Relaxed structures from a DFT study of interstitial H in amorphous In-Ga-Zn oxide (In:Ga:Zn = 5:1:6)

They can include metastable forms and reference structures, such as a clean host or a free molecule. Learned potentials proposed many of the starting structures, and made any amorphous part.

A periodic cell (Ga6HIn30O90Zn36, charge +1), relaxed in r2SCAN:
163
Lattice="12.7801 0 0 0 12.7801 0 0 0 12.7801" pbc="T T T"
Zn 1.56 2.981 0.005
Zn 11.778 1.434 0.228
Zn 1.915 5.985 0.207
Zn 8.154 6.966 0.192
O 2.13 10.301 0.186
Zn 9.765 3.956 0.333
O 12.081 9.909 0.32
O 7.242 0.021 0.483
O 5.55 9.588 0.613
O 4.165 12.764 0.665
In 11.671 6.273 0.776
Zn 4.496 8.001 0.843
O 10.763 12.618 0.972
O 5.375 2.815 1.117
In 8.866 1.027 1.2
O 0.33 2.316 1.26
Zn 6.864 4.039 1.279
In 5.672 11.597 1.365
O 8.527 3.011 1.714
O 0.759 5.526 1.69
O 8.02 7.91 1.812
In 8.571 9.859 1.756
O 10.842 4.598 1.979
Zn 2.471 10.077 2.163
O 1.268 8.566 2.323
O 11.209 7.534 2.397
In 12.115 9.393 2.386
Zn 1.135 1.214 2.732
Ga 4.982 2.046 2.717
Zn 12.628 3.983 2.681
O 4.409 7.625 2.737
O 6.703 5.252 2.762
O 10.259 10.367 2.831
O 4.198 10.64 2.772
O 7.041 10.748 2.873
O 1.802 11.861 3.037
O 5.639 0.358 3.147
O 3.129 1.574 3.066
Zn 10.703 12.303 3.058
Zn 7.836 6.725 3.23
O 9.024 0.495 3.274
In 9.368 3.938 3.394
O 2.972 5.175 3.442
In 1.53 6.666 3.382
In 5.614 9.189 3.419
O 12.351 0.273 3.635
In 4.941 5.797 3.68
In 3.718 12.382 3.854
Zn 7.312 12.482 3.907
O 0.79 2.872 3.996
Ga 11.044 6.713 4.02
O 5.01 3.22 4.127
O 9.367 5.931 4.219
O 12.473 5.594 4.298
In 2.828 3.337 4.372
O 12.325 10.144 4.386
O 6.745 7.684 4.512
Ga 0.662 11.621 4.508
O 10.804 3.021 4.727
O 7.957 3.068 4.653
Zn 10.418 9.76 4.828
Zn 12.408 1.615 5.103
O 1.864 7.552 5.245
In 9.27 1.63 5.328
O 11.128 7.997 5.348
O 5.116 9.756 5.39
O 8.656 10.219 5.375
O 1.883 10.36 5.606
O 5.026 5.344 5.718
Zn 0.463 8.874 5.686
Zn 3.325 8.957 5.719
O 7.586 0.207 5.838
In 6.35 3.715 5.755
O 10.383 12.627 5.809
O 3.89 12.491 5.905
In 12.063 4.437 6.034
Zn 8.782 6.093 6.062
In 7.2 8.903 6.08
O 0.512 12.637 6.081
O 2.979 2.675 6.264
Ga 8.866 11.727 6.34
Zn 5.11 11.169 6.848
O 12.405 2.522 6.896
O 7.532 5.013 6.984
O 1.105 4.827 7.082
O 10.515 5.504 7.069
O 8.729 7.776 7.121
Zn 11.755 12.074 7.135
In 4.273 1.372 7.194
Zn 5.306 6.301 7.238
O 3.77 7.68 7.19
In 2.109 11.75 7.215
O 9.136 2.206 7.439
In 1.93 6.685 7.378
O 11.123 10.153 7.427
O 5.995 2.545 7.534
In 10.923 7.64 7.463
O 0.28 8.107 7.563
O 6.366 9.805 7.719
In 1.581 2.83 7.783
H 10.306 10.28 7.934
In 7.456 1.014 8.078
O 3.583 10.471 8.077
O 5.622 12.687 8.138
O 2.486 0.784 8.231
Zn 11.028 2.042 8.188
O 8.686 11.748 8.161
In 8.949 4.243 8.302
Zn 4.811 8.815 8.422
O 11.397 0.263 8.796
O 5.919 6.983 8.865
Zn 7.806 7.536 8.852
O 0.846 11.199 8.929
Zn 12.566 9.525 8.997
O 3.436 3.044 9.142
Zn 7.355 10.702 9.087
O 2.649 6.349 9.532
O 10.943 8.3 9.549
Zn 5.51 3.051 9.612
O 10.551 3.384 9.561
O 12.438 5.813 9.633
O 0.657 2.224 9.746
O 8.781 5.983 9.655
Zn 9.846 12.33 9.698
Zn 0.239 0.105 9.86
O 7.591 3.472 9.871
Zn 4.882 12.42 9.94
O 8.031 9.081 9.993
In 2.703 10.208 9.964
O 8.395 0.784 10.065
Zn 2.661 1.476 10.105
Zn 3.029 4.519 10.267
Zn 1.004 6.966 10.398
O 4.469 9.011 10.388
In 12.47 3.921 10.497
In 10.639 6.34 10.522
O 1.107 8.989 10.536
O 5.046 4.783 10.643
In 4.503 6.904 10.647
O 6.354 11.321 10.638
O 3.099 12.125 10.623
Zn 9.15 2.475 10.679
O 5.489 1.401 10.767
In 7.098 5.283 10.857
O 10.71 11.089 10.894
In 9.778 9.231 11.163
Zn 7.074 0.235 11.384
O 1.589 4.485 11.636
In 6.494 9.391 11.553
O 6.508 7.203 11.74
O 0.183 12.725 11.923
O 2.693 1.683 12.041
O 11.224 4.832 11.999
O 10.038 7.389 12.26
O 10.035 2.081 12.378
O 0.42 7.277 12.368
Ga 0.864 9.075 12.419
Ga 11.564 11.561 12.444
Zn 4.67 1.669 12.519
O 3.465 6.931 12.495
O 8.404 9.997 12.529
In 2.345 12.376 12.563
O 8.05 4.989 12.709

A periodic cell (Ga6HIn30O90Zn36, charge +1), relaxed in HSE06:
163
Lattice="12.7801 0 0 0 12.7801 0 0 0 12.7801" pbc="T T T"
Zn 11.771 1.421 0.235
Zn 1.941 5.987 0.209
Zn 8.18 6.963 0.171
O 2.115 10.309 0.207
Zn 9.773 3.962 0.344
O 12.093 9.917 0.333
O 7.246 0.02 0.483
O 5.561 9.591 0.593
O 4.173 12.732 0.648
In 11.702 6.262 0.771
Zn 4.546 7.978 0.854
O 10.749 12.617 0.957
O 5.382 2.8 1.13
In 8.854 1.035 1.202
O 0.337 2.302 1.248
Zn 6.872 4.035 1.294
In 5.675 11.582 1.365
O 8.539 3.014 1.732
O 0.775 5.532 1.698
O 8.113 7.87 1.808
In 8.553 9.831 1.755
O 10.857 4.593 1.98
Zn 2.456 10.086 2.18
O 11.249 7.507 2.393
O 1.266 8.566 2.375
In 12.113 9.374 2.384
Zn 1.128 1.204 2.738
Ga 4.986 2.043 2.731
Zn 12.648 3.976 2.669
O 6.66 5.272 2.744
O 4.451 7.623 2.747
O 10.251 10.347 2.805
O 4.199 10.644 2.772
O 7.036 10.733 2.865
Zn 10.696 12.293 3.032
O 5.637 0.352 3.149
O 3.138 1.57 3.069
O 1.808 11.868 3.07
Zn 7.805 6.721 3.236
O 9.026 0.495 3.261
In 9.397 3.928 3.399
In 1.503 6.658 3.406
O 2.946 5.171 3.481
In 5.593 9.206 3.462
O 12.342 0.257 3.633
In 4.908 5.775 3.661
In 3.722 12.382 3.849
Zn 7.32 12.485 3.894
O 0.796 2.857 3.988
Ga 11.032 6.699 4.013
O 5.005 3.211 4.141
O 9.36 5.915 4.21
O 12.459 5.587 4.316
In 2.826 3.315 4.371
O 12.313 10.146 4.367
O 6.8 7.766 4.507
Ga 0.649 11.619 4.517
O 7.965 3.08 4.648
O 10.799 3.018 4.744
Zn 10.407 9.748 4.797
Zn 12.396 1.616 5.099
In 9.257 1.648 5.343
O 1.836 7.545 5.257
O 11.104 7.99 5.338
O 5.077 9.754 5.406
O 8.677 10.246 5.396
O 1.847 10.365 5.631
O 5.097 5.374 5.684
Zn 0.442 8.875 5.681
Zn 3.289 8.969 5.747
O 7.597 0.218 5.833
In 6.364 3.721 5.753
O 10.384 12.673 5.833
O 3.878 12.506 5.895
In 12.064 4.445 6.052
Zn 8.799 6.08 6.067
In 7.242 8.924 6.092
O 0.51 12.645 6.08
O 2.984 2.7 6.273
Ga 8.881 11.757 6.347
Zn 5.095 11.174 6.843
O 12.412 2.539 6.898
O 7.564 4.983 6.982
O 1.094 4.835 7.106
O 10.53 5.512 7.076
O 8.728 7.768 7.125
Zn 11.759 12.089 7.144
In 4.27 1.378 7.177
Zn 5.256 6.323 7.223
O 3.729 7.669 7.201
In 2.104 11.769 7.212
In 1.896 6.691 7.383
O 11.132 10.17 7.432
O 9.126 2.206 7.452
O 5.99 2.537 7.514
In 10.912 7.639 7.456
O 0.256 8.098 7.562
O 6.365 9.806 7.699
In 1.585 2.84 7.782
H 10.307 10.291 7.917
In 7.448 1.018 8.077
O 3.565 10.466 8.054
O 5.619 12.699 8.127
O 2.497 0.798 8.223
Zn 11.033 2.053 8.188
O 8.682 11.749 8.161
In 8.94 4.234 8.321
Zn 4.813 8.813 8.409
O 11.395 0.276 8.809
O 5.903 6.998 8.844
Zn 7.798 7.52 8.859
O 0.846 11.204 8.911
Zn 12.556 9.527 8.978
O 3.429 3.065 9.144
Zn 7.349 10.695 9.073
O 2.647 6.365 9.544
O 10.922 8.293 9.532
Zn 5.503 3.053 9.618
O 10.551 3.393 9.563
O 0.657 2.254 9.743
O 12.436 5.826 9.657
O 8.778 5.972 9.667
Zn 9.843 12.329 9.693
Zn 0.229 0.091 9.869
O 7.587 3.476 9.879
In 2.699 10.197 9.931
Zn 4.884 12.418 9.932
O 8.024 9.08 9.987
O 8.387 0.784 10.059
Zn 2.661 1.502 10.098
Zn 3.03 4.542 10.27
Zn 1.008 6.978 10.412
O 4.455 9.008 10.371
In 12.473 3.939 10.494
In 10.634 6.341 10.515
O 1.101 9.011 10.535
O 5.059 4.801 10.632
In 4.514 6.913 10.643
O 6.353 11.313 10.627
O 3.096 12.097 10.6
Zn 9.154 2.467 10.675
O 5.481 1.396 10.768
In 7.1 5.273 10.87
O 10.685 11.082 10.909
In 9.763 9.224 11.149
Zn 7.069 0.222 11.379
In 6.499 9.393 11.544
O 1.592 4.476 11.649
O 6.526 7.206 11.72
O 0.178 12.707 11.919
O 2.697 1.651 12.036
O 11.234 4.843 11.998
O 10.062 7.395 12.235
O 10.024 2.088 12.391
O 0.452 7.291 12.385
Ga 0.861 9.095 12.41
Ga 11.557 11.553 12.445
Zn 4.677 1.649 12.532
O 3.514 6.903 12.504
O 8.401 9.962 12.533
In 2.369 12.351 12.531
O 8.051 4.981 12.706
Zn 1.578 2.957 12.777

A periodic cell (Ga6In30O90Zn36), relaxed in r2SCAN:
162
Lattice="12.7801 0 0 0 12.7801 0 0 0 12.7801" pbc="T T T"
Zn 1.574 2.973 0.007
Zn 11.786 1.432 0.234
Zn 1.909 5.989 0.185
Zn 8.171 6.972 0.187
O 2.121 10.3 0.185
Zn 9.765 3.956 0.33
O 12.072 9.903 0.316
O 7.25 0.019 0.48
O 5.536 9.584 0.608
O 4.176 12.751 0.652
In 11.684 6.257 0.753
Zn 4.483 8 0.841
O 10.772 12.623 0.975
O 5.386 2.805 1.12
In 8.877 1.02 1.202
O 0.343 2.309 1.258
Zn 6.868 4.041 1.284
In 5.683 11.591 1.363
O 8.528 3.006 1.713
O 0.771 5.527 1.686
O 8.004 7.897 1.816
In 8.6 9.836 1.785
O 10.854 4.578 1.972
Zn 2.45 10.077 2.165
O 1.257 8.556 2.293
O 11.195 7.507 2.362
In 12.087 9.374 2.393
Zn 1.137 1.206 2.734
Ga 4.999 2.039 2.724
Zn 12.644 3.988 2.697
O 4.385 7.628 2.736
O 6.678 5.253 2.76
O 10.268 10.37 2.842
O 4.188 10.636 2.762
O 7.04 10.733 2.865
O 1.81 11.881 3.031
O 5.654 0.345 3.144
O 3.147 1.573 3.058
Zn 10.702 12.276 3.077
Zn 7.831 6.71 3.236
O 9.027 0.488 3.271
In 9.39 3.912 3.395
In 1.525 6.682 3.388
In 5.605 9.186 3.406
O 2.968 5.185 3.471
O 12.345 0.277 3.633
In 4.936 5.815 3.698
In 3.727 12.378 3.851
Zn 7.326 12.451 3.919
O 0.804 2.85 3.991
Ga 11.043 6.689 3.988
O 5.018 3.205 4.138
O 9.363 5.906 4.206
O 12.472 5.561 4.28
O 12.379 10.138 4.339
In 2.835 3.33 4.37
O 6.719 7.673 4.504
Ga 0.666 11.633 4.503
O 7.96 3.048 4.643
O 10.808 3.011 4.743
Zn 12.411 1.608 5.122
Zn 10.558 9.823 5.087
O 1.851 7.582 5.245
In 9.27 1.606 5.328
O 11.151 7.944 5.31
O 5.12 9.771 5.376
O 8.677 10.218 5.352
O 1.902 10.38 5.607
O 5.034 5.33 5.727
Zn 3.323 8.966 5.711
O 7.599 0.18 5.835
In 6.368 3.71 5.753
Zn 0.446 8.93 5.782
O 10.389 12.62 5.82
O 3.905 12.501 5.9
In 7.209 8.92 6.05
In 12.056 4.469 6.065
Zn 8.822 6.093 6.067
O 0.506 12.647 6.078
O 2.988 2.671 6.264
Ga 8.889 11.695 6.367
Zn 5.114 11.173 6.848
O 12.409 2.543 6.904
O 7.55 5.012 6.974
O 1.134 4.818 7.063
O 10.519 5.537 7.094
O 8.704 7.78 7.101
O 11.309 10.028 7.119
Zn 11.749 11.929 7.133
In 4.285 1.377 7.194
Zn 5.335 6.295 7.238
O 3.802 7.674 7.166
In 2.108 11.768 7.207
O 9.136 2.208 7.434
In 1.959 6.676 7.355
In 10.895 7.8 7.433
O 6.009 2.544 7.537
O 0.336 8.044 7.62
O 6.368 9.799 7.708
In 1.585 2.827 7.78
In 7.465 1.001 8.079
O 3.58 10.468 8.064
O 5.613 12.691 8.143
O 2.497 0.79 8.229
Zn 11.025 2.002 8.164
O 8.623 11.804 8.166
In 8.973 4.245 8.297
Zn 4.814 8.813 8.414
O 11.405 0.225 8.759
Zn 7.816 7.535 8.843
O 5.932 6.972 8.872
Zn 12.541 9.569 8.894
O 0.858 11.212 8.929
O 3.443 3.043 9.144
Zn 7.362 10.681 9.083
O 10.57 3.358 9.547
O 2.668 6.347 9.527
Zn 5.526 3.049 9.616
O 12.461 5.79 9.637
O 10.956 8.324 9.551
O 8.792 5.985 9.652
Zn 9.85 12.295 9.655
O 0.665 2.208 9.751
Zn 0.226 0.107 9.854
O 7.608 3.476 9.87
In 2.694 10.204 9.948
Zn 4.892 12.413 9.947
O 8.029 9.071 9.999
O 8.416 0.784 10.075
Zn 2.666 1.471 10.104
Zn 3.035 4.522 10.265
Zn 1 7.005 10.335
O 4.47 9.009 10.377
In 12.474 3.906 10.5
In 10.663 6.355 10.488
O 1.096 9.004 10.528
O 5.059 4.776 10.646
In 4.513 6.902 10.643
O 6.365 11.314 10.641
O 3.107 12.117 10.619
Zn 9.17 2.47 10.673
O 5.503 1.398 10.769
In 7.112 5.285 10.854
O 10.693 11.105 10.909
In 9.786 9.236 11.157
Zn 7.095 0.228 11.379
O 1.599 4.471 11.636
In 6.502 9.385 11.56
O 6.511 7.198 11.742
O 0.186 12.72 11.92
O 2.706 1.675 12.041
O 11.217 4.828 11.983
O 10.042 7.381 12.238
O 0.421 7.271 12.342
O 10.045 2.084 12.383
Ga 0.851 9.074 12.408
Ga 11.564 11.561 12.45
Zn 4.683 1.66 12.52
O 3.474 6.919 12.489
O 8.408 9.963 12.55
In 2.35 12.367 12.558
O 8.052 4.99 12.714

A periodic cell (Ga6In30O90Zn36), relaxed in HSE06:
162
Lattice="12.7801 0 0 0 12.7801 0 0 0 12.7801" pbc="T T T"
Zn 1.591 2.951 0.001
Zn 11.78 1.421 0.239
Zn 1.935 5.992 0.188
Zn 8.196 6.97 0.166
O 2.108 10.31 0.205
Zn 9.774 3.962 0.342
O 12.084 9.911 0.327
O 7.253 0.018 0.481
O 5.544 9.588 0.583
O 4.183 12.723 0.636
In 11.717 6.248 0.751
Zn 4.534 7.977 0.853
O 10.758 12.625 0.957
O 5.39 2.794 1.131
In 8.868 1.029 1.202
O 0.35 2.297 1.247
Zn 6.875 4.037 1.297
In 5.684 11.576 1.36
O 8.539 3.009 1.731
O 0.789 5.534 1.696
O 8.086 7.861 1.811
In 8.582 9.813 1.782
O 10.868 4.576 1.976
Zn 2.434 10.088 2.181
O 1.25 8.558 2.337
O 11.234 7.481 2.361
In 12.077 9.359 2.393
Zn 1.128 1.2 2.741
Ga 5 2.037 2.735
Zn 12.661 3.987 2.692
O 6.641 5.272 2.743
O 4.428 7.625 2.747
O 10.26 10.358 2.804
O 4.189 10.64 2.762
O 7.032 10.72 2.856
Zn 10.696 12.266 3.05
O 5.647 0.342 3.143
O 3.152 1.571 3.062
O 1.815 11.886 3.064
Zn 7.803 6.709 3.243
O 9.029 0.491 3.257
In 9.414 3.904 3.401
In 1.499 6.68 3.412
In 5.584 9.204 3.45
O 2.942 5.184 3.511
O 12.337 0.264 3.631
In 4.905 5.79 3.676
In 3.73 12.38 3.846
Zn 7.332 12.459 3.899
O 0.81 2.84 3.987
Ga 11.031 6.678 3.985
O 5.013 3.2 4.148
O 9.357 5.893 4.199
O 12.459 5.556 4.298
O 12.361 10.145 4.323
In 2.833 3.312 4.371
O 6.769 7.75 4.502
Ga 0.653 11.631 4.512
O 7.968 3.058 4.638
O 10.801 3.006 4.756
Zn 12.4 1.609 5.118
Zn 10.559 9.818 5.095
In 9.259 1.62 5.338
O 1.818 7.579 5.259
O 11.131 7.934 5.308
O 5.079 9.768 5.391
O 8.693 10.243 5.37
O 1.866 10.384 5.633
O 5.103 5.358 5.692
Zn 3.286 8.974 5.735
O 7.604 0.194 5.823
In 6.384 3.715 5.751
Zn 0.42 8.938 5.79
O 10.385 12.654 5.841
O 3.89 12.514 5.889
In 12.06 4.475 6.081
Zn 8.841 6.08 6.074
In 7.251 8.936 6.063
O 0.504 12.653 6.078
O 2.995 2.696 6.272
Ga 8.891 11.726 6.369
Zn 5.096 11.175 6.842
O 12.417 2.558 6.905
O 7.585 4.979 6.972
O 1.125 4.823 7.087
O 10.536 5.54 7.101
O 8.71 7.772 7.108
O 11.329 10.025 7.107
Zn 11.751 11.935 7.134
In 4.282 1.379 7.177
Zn 5.287 6.318 7.221
O 3.761 7.662 7.175
In 2.102 11.784 7.206
O 9.128 2.203 7.444
In 1.928 6.679 7.362
In 10.892 7.794 7.431
O 6.003 2.536 7.518
O 0.317 8.03 7.629
O 6.366 9.799 7.686
In 1.59 2.834 7.778
O 3.563 10.465 8.047
In 7.458 1.006 8.08
O 5.61 12.701 8.13
O 2.507 0.803 8.22
Zn 11.032 2.007 8.161
O 8.611 11.812 8.163
In 8.97 4.235 8.313
Zn 4.815 8.811 8.4
O 11.4 0.228 8.766
O 5.918 6.988 8.848
Zn 7.81 7.52 8.85
Zn 12.538 9.566 8.881
O 0.856 11.213 8.912
O 3.434 3.062 9.147
Zn 7.352 10.675 9.067
O 10.573 3.363 9.548
O 2.669 6.361 9.541
O 10.937 8.32 9.537
Zn 5.519 3.051 9.619
O 0.662 2.234 9.747
O 12.458 5.803 9.662
O 8.792 5.974 9.663
Zn 9.843 12.296 9.652
Zn 0.215 0.094 9.859
O 7.607 3.48 9.875
In 2.693 10.194 9.921
Zn 4.894 12.412 9.937
O 8.024 9.074 9.99
O 8.408 0.785 10.072
Zn 2.664 1.496 10.098
Zn 3.037 4.542 10.27
Zn 1.006 7.015 10.351
O 4.457 9.004 10.359
In 12.476 3.924 10.496
In 10.659 6.358 10.485
O 1.098 9.023 10.532
O 5.074 4.793 10.632
In 4.526 6.91 10.639
O 6.363 11.306 10.629
O 3.105 12.092 10.596
Zn 9.175 2.462 10.67
O 5.495 1.394 10.768
In 7.117 5.274 10.865
O 10.669 11.097 10.92
In 9.772 9.231 11.143
Zn 7.089 0.215 11.375
O 1.601 4.462 11.648
In 6.509 9.387 11.551
O 6.531 7.201 11.717
O 0.181 12.705 11.914
O 2.709 1.645 12.036
O 11.23 4.839 11.985
O 10.065 7.39 12.216
O 10.036 2.094 12.394
O 0.452 7.284 12.361
Ga 0.85 9.092 12.405
Ga 11.558 11.553 12.449
Zn 4.689 1.641 12.532
O 3.526 6.888 12.499
In 2.372 12.344 12.526
O 8.403 9.93 12.55
O 8.054 4.982 12.71

A periodic cell (Ga6HIn30O90Zn36, charge +1), relaxed in r2SCAN:
163
Lattice="12.7801 0 0 0 12.7801 0 0 0 12.7801" pbc="T T T"
Zn 1.573 2.979 -0.001
Zn 11.799 1.445 0.248
Zn 8.289 6.992 0.193
O 2.227 10.286 0.192
Zn 9.79 3.999 0.312
Zn 2.002 5.973 0.254
H 4.433 9.761 0.302
O 12.14 9.937 0.343
O 7.294 0.05 0.469
O 5.384 9.779 0.505
O 4.165 0.022 0.671
In 11.759 6.26 0.746
Zn 5.225 6.901 0.985
O 10.775 12.642 0.974
O 5.418 2.797 1.096
In 8.892 1.081 1.203
Zn 6.864 4.069 1.193
O 0.367 2.309 1.268
In 5.722 11.752 1.42
O 8.503 3.079 1.715
O 0.804 5.529 1.712
O 7.909 7.949 1.791
In 8.618 9.861 1.782
O 10.897 4.571 1.958
O 6.307 5.613 2.245
Zn 2.477 10.06 2.201
O 11.169 7.515 2.322
O 1.25 8.576 2.33
In 12.084 9.379 2.408
Ga 5.022 2.108 2.73
Zn 12.685 3.989 2.697
O 4.412 7.611 2.668
Zn 1.159 1.217 2.75
O 10.271 10.393 2.844
O 4.203 10.691 2.758
O 7.023 10.736 2.832
O 1.823 11.921 3.037
O 3.19 1.623 3.097
Zn 10.702 12.309 3.077
O 5.682 0.411 3.18
Zn 7.744 6.675 3.153
O 9.024 0.526 3.264
In 5.561 9.181 3.345
In 9.473 3.879 3.388
In 1.503 6.71 3.42
O 12.348 0.29 3.637
O 2.947 5.236 3.561
In 4.902 5.886 3.837
Ga 10.985 6.691 3.946
In 3.733 12.417 3.866
Zn 7.347 12.447 3.936
O 0.821 2.86 4.006
O 5.079 3.363 4.075
O 9.276 5.903 4.118
O 12.429 5.586 4.275
In 2.849 3.364 4.394
O 12.38 10.143 4.353
O 6.656 7.586 4.481
Ga 0.665 11.647 4.495
O 7.976 3.113 4.643
O 10.824 2.997 4.762
Zn 12.423 1.614 5.133
Zn 10.535 9.838 5.074
In 9.258 1.621 5.345
O 1.872 7.602 5.28
O 11.068 7.944 5.266
O 8.633 10.231 5.325
O 5.146 9.749 5.35
O 1.928 10.392 5.593
Zn 3.346 8.966 5.747
O 7.604 0.194 5.844
In 6.377 3.699 5.801
O 5.036 5.318 5.825
Zn 0.467 8.967 5.791
O 10.377 12.618 5.808
O 3.929 12.488 5.913
Zn 8.813 6.081 6.023
In 7.175 8.898 5.992
In 12.076 4.488 6.069
O 0.506 12.648 6.079
O 3.035 2.657 6.264
Ga 8.886 11.687 6.369
O 12.428 2.562 6.908
Zn 5.125 11.149 6.85
O 1.164 4.828 7.048
O 7.552 5.031 6.996
O 10.509 5.548 7.061
O 8.681 7.778 7.05
O 11.282 10.032 7.085
Zn 11.741 11.929 7.119
In 4.303 1.353 7.223
O 3.846 7.647 7.204
In 2.11 11.769 7.198
O 9.145 2.215 7.441
Zn 5.366 6.247 7.363
In 1.965 6.69 7.377
In 10.882 7.819 7.394
O 6.024 2.527 7.557
O 0.327 8.06 7.603
O 6.363 9.735 7.706
In 1.613 2.838 7.771
In 7.483 0.995 8.097
O 3.577 10.447 8.055
O 5.636 12.661 8.147
O 2.503 0.782 8.232
Zn 11.046 2.014 8.17
O 8.627 11.787 8.172
In 8.99 4.258 8.302
Zn 4.805 8.805 8.449
O 11.411 0.225 8.75
Zn 7.834 7.538 8.786
Zn 12.535 9.559 8.901
O 0.854 11.204 8.92
O 5.979 6.883 9.023
O 3.45 3.046 9.141
Zn 7.353 10.66 9.06
O 10.935 8.351 9.522
Zn 5.547 3.047 9.636
O 10.584 3.374 9.55
O 12.474 5.816 9.625
O 2.668 6.346 9.559
O 0.667 2.215 9.738
O 8.802 6.015 9.654
Zn 9.862 12.303 9.655
Zn 0.234 0.116 9.843
O 7.623 3.499 9.873
In 2.673 10.218 9.933
O 7.994 9.031 10.005
Zn 4.9 12.407 9.952
O 8.438 0.795 10.08
Zn 2.66 1.476 10.098
Zn 3.047 4.499 10.3
Zn 1.009 6.998 10.382
O 4.457 8.992 10.403
In 12.491 3.926 10.488
In 10.677 6.381 10.472
O 1.1 9.01 10.549
O 6.379 11.301 10.627
O 3.12 12.109 10.627
Zn 9.175 2.492 10.68
O 5.069 4.741 10.683
In 4.459 6.886 10.704
O 5.518 1.386 10.763
In 7.097 5.336 10.813
O 10.674 11.117 10.94
In 9.761 9.259 11.136
Zn 7.109 0.219 11.366
In 6.476 9.364 11.53
O 1.589 4.481 11.64
O 0.204 12.722 11.917
O 2.705 1.685 12.024
O 11.243 4.871 11.974
O 6.418 7.205 11.985
O 10.091 7.431 12.227
O 10.059 2.122 12.399
O 0.533 7.276 12.386
Ga 0.909 9.093 12.44
Zn 4.674 1.687 12.497
O 8.343 9.922 12.549
Ga 11.583 11.571 12.461
O 3.681 6.663 12.627
In 2.355 12.38 12.563
O 8.098 5.033 12.655

A periodic cell (Ga6HIn30O90Zn36, charge +1), relaxed in HSE06:
163
Lattice="12.7801 0 0 0 12.7801 0 0 0 12.7801" pbc="T T T"
Zn 8.311 6.987 0.175
O 2.22 10.29 0.203
Zn 11.794 1.43 0.255
Zn 9.804 3.997 0.33
Zn 2.017 5.974 0.25
H 4.434 9.781 0.277
O 12.156 9.942 0.355
O 7.288 0.058 0.471
O 5.381 9.798 0.477
O 4.165 12.776 0.663
In 11.791 6.245 0.751
Zn 5.239 6.911 0.975
O 10.766 12.638 0.957
O 5.42 2.786 1.111
In 8.885 1.08 1.203
Zn 6.878 4.052 1.221
O 0.372 2.295 1.259
In 5.723 11.745 1.421
O 8.52 3.071 1.735
O 0.822 5.532 1.723
O 7.981 7.918 1.783
In 8.601 9.843 1.776
O 10.907 4.566 1.969
Zn 2.467 10.065 2.205
O 6.314 5.606 2.252
O 11.209 7.487 2.325
O 1.247 8.573 2.37
In 12.08 9.361 2.407
Ga 5.021 2.1 2.741
Zn 12.697 3.985 2.697
O 4.454 7.603 2.672
Zn 1.147 1.205 2.755
O 10.265 10.375 2.805
O 4.205 10.688 2.76
O 7.016 10.725 2.82
O 3.196 1.614 3.106
O 1.827 11.919 3.066
Zn 10.7 12.293 3.051
O 5.676 0.401 3.178
O 9.03 0.52 3.25
Zn 7.736 6.69 3.168
In 9.485 3.874 3.398
In 1.481 6.704 3.443
In 5.546 9.19 3.384
O 12.341 0.275 3.637
O 2.924 5.23 3.601
In 4.882 5.847 3.791
Ga 10.981 6.679 3.949
In 3.734 12.411 3.86
Zn 7.356 12.458 3.92
O 0.829 2.845 4.001
O 5.072 3.354 4.084
O 9.278 5.89 4.121
O 12.421 5.577 4.296
O 12.363 10.15 4.335
In 2.845 3.341 4.394
O 6.707 7.673 4.471
Ga 0.654 11.643 4.505
O 7.979 3.107 4.638
O 10.815 2.995 4.775
Zn 12.414 1.613 5.13
Zn 10.535 9.83 5.075
O 1.833 7.601 5.289
O 11.054 7.934 5.267
O 8.65 10.253 5.343
In 9.253 1.632 5.357
O 5.11 9.745 5.363
O 1.892 10.396 5.622
O 7.61 0.206 5.834
In 6.399 3.706 5.801
O 5.133 5.361 5.767
Zn 0.436 8.975 5.8
Zn 3.309 8.976 5.765
O 10.375 12.648 5.829
O 3.913 12.503 5.901
Zn 8.833 6.075 6.038
In 7.207 8.921 6.002
In 12.075 4.494 6.09
O 0.506 12.653 6.08
O 3.047 2.696 6.278
Ga 8.889 11.715 6.371
Zn 5.107 11.154 6.843
O 12.436 2.576 6.909
O 7.595 4.994 6.996
O 1.148 4.836 7.078
O 10.526 5.555 7.078
O 8.682 7.777 7.06
O 11.309 10.027 7.078
Zn 11.743 11.937 7.121
In 4.3 1.358 7.202
O 3.79 7.646 7.21
In 2.105 11.785 7.201
Zn 5.304 6.29 7.324
In 1.927 6.697 7.379
In 10.874 7.818 7.395
O 9.14 2.209 7.453
O 6.019 2.522 7.536
O 0.306 8.046 7.615
O 6.36 9.749 7.683
In 1.616 2.847 7.772
O 3.564 10.447 8.044
In 7.477 0.998 8.096
O 5.632 12.679 8.132
O 2.513 0.797 8.222
Zn 11.055 2.017 8.17
O 8.619 11.794 8.169
In 8.989 4.246 8.321
Zn 4.812 8.803 8.439
O 11.408 0.227 8.76
Zn 7.823 7.52 8.795
Zn 12.529 9.558 8.888
O 0.856 11.204 8.908
O 5.942 6.941 8.969
Zn 7.346 10.657 9.046
O 3.439 3.069 9.146
O 10.912 8.347 9.51
Zn 5.541 3.049 9.632
O 10.588 3.377 9.553
O 2.671 6.361 9.573
O 0.664 2.241 9.734
O 12.466 5.829 9.654
O 8.793 6.003 9.675
Zn 9.857 12.3 9.653
Zn 0.225 0.104 9.85
O 7.628 3.495 9.881
In 2.673 10.207 9.911
Zn 4.901 12.408 9.939
O 7.985 9.033 9.998
O 8.429 0.791 10.075
Zn 2.66 1.503 10.091
Zn 3.046 4.525 10.302
Zn 1.014 7.008 10.395
O 4.447 8.992 10.397
In 12.491 3.944 10.487
In 10.669 6.388 10.474
O 5.097 4.768 10.647
O 1.101 9.026 10.551
O 6.375 11.297 10.615
O 3.117 12.087 10.605
Zn 9.184 2.476 10.677
In 4.478 6.895 10.691
O 5.508 1.385 10.762
In 7.114 5.307 10.844
O 10.653 11.106 10.951
In 9.742 9.256 11.124
Zn 7.101 0.208 11.362
In 6.477 9.368 11.521
O 1.587 4.468 11.65
O 0.204 12.701 11.913
O 2.709 1.657 12.02
O 11.251 4.883 11.98
O 6.435 7.207 11.963
O 10.104 7.445 12.204
O 10.051 2.125 12.411
O 0.554 7.286 12.402
Ga 0.908 9.105 12.434
Zn 4.68 1.667 12.51
O 8.333 9.903 12.547
Ga 11.58 11.56 12.46
In 2.374 12.359 12.531
O 3.71 6.632 12.609
O 8.104 5.02 12.667
Zn 1.589 2.955 12.775
